Relaxed point defects in CaMgPt6 (Fm-3m)

Each is one defect in a periodic cell, named by the atoms that it adds and removes. Nearby atoms may have rearranged, and its site needn't be the most stable one. Unless it was free, the lattice is the bulk crystal's, which may come from another functional.

One interstitial B atom (BCa8Mg8Pt48), relaxed in r2SCAN with the lattice free:
65
Lattice="-8.0225 0 8.0225 0 -8.0225 8.0225 16.045 16.045 -16.045" pbc="T T T"
Mg 12.044 8.03 -8.03
Pt 10.043 10.016 -8.02
Pt 10.043 8.04 -6.044
Pt 8.026 10.033 -6.027
Pt 10.036 6.021 -4.127
Pt 6.008 6.014 -4.034
Mg 8.017 8.04 -4.035
Pt 6.024 10.033 -4.026
Ca 8.029 12.037 -4.023
Pt 4.031 2.026 -2.023
Pt 10.036 3.911 -2.016
Pt 6.008 4.003 -2.023
Pt 4.014 6.021 -2.016
Pt 7.925 6.021 -2.016
B 10.036 6.021 -2.016
Pt 6.008 8.04 -2.009
Pt 4.031 10.016 -2.009
Mg 4.032 0.018 0.003
Pt 2.006 2.026 0.002
Pt 6.024 2.01 -0.006
Ca 4.02 4.015 -0.009
Mg 8.017 4.002 0.003
Pt 2.013 6.021 -0.015
Pt 6.008 6.028 0.002
Pt -0.005 -1.994 2.011
Pt 4.031 -2.008 2.011
Pt 2.006 0.017 2.011
Pt 6.024 0.009 1.995
Pt -0.001 2.01 1.995
Pt 4.023 2.01 1.995
Pt 2.006 4.003 1.979
Pt 6.024 4.012 1.995
Pt -0.005 6.014 1.979
Pt 4.031 6.028 1.979
Pt -1.982 -1.994 3.988
Pt 2.013 -2.001 4.005
Mg 0.005 0.007 3.998
Ca 4.02 0.006 4
Pt -1.998 2.01 3.992
Pt 2.006 1.994 3.988
Ca -0.002 4.006 3.991
Mg 4.032 4.002 3.987
Pt -0.005 -5.996 6.013
Pt -1.982 -4.019 6.013
Pt 2.013 -4.002 6.006
Pt -3.899 -2.001 6.006
Pt 0.012 -2.001 6.006
Pt -1.982 0.017 5.999
Pt 2.013 0 6.006
Pt -0.005 1.994 5.999
Ca -0.002 -8.009 8.021
Pt -1.998 -6.012 8.02
Ca -3.994 -4.016 8.022
Mg 0.005 -4.009 8.015
Pt -1.982 -2.008 8.025
Ca 0.006 0.006 8.013
Pt -6.009 -2.001 8.117
Pt -1.998 -8.01 10.018
Pt -3.995 -6.012 10.018
Pt -6.002 -4.019 10.034
Pt -1.998 -4.015 10.018
Ca -3.994 -8.009 12.014
Pt -6.002 -5.996 12.011
Mg -4.001 -4.009 12.021
Pt -6.009 -7.913 14.029
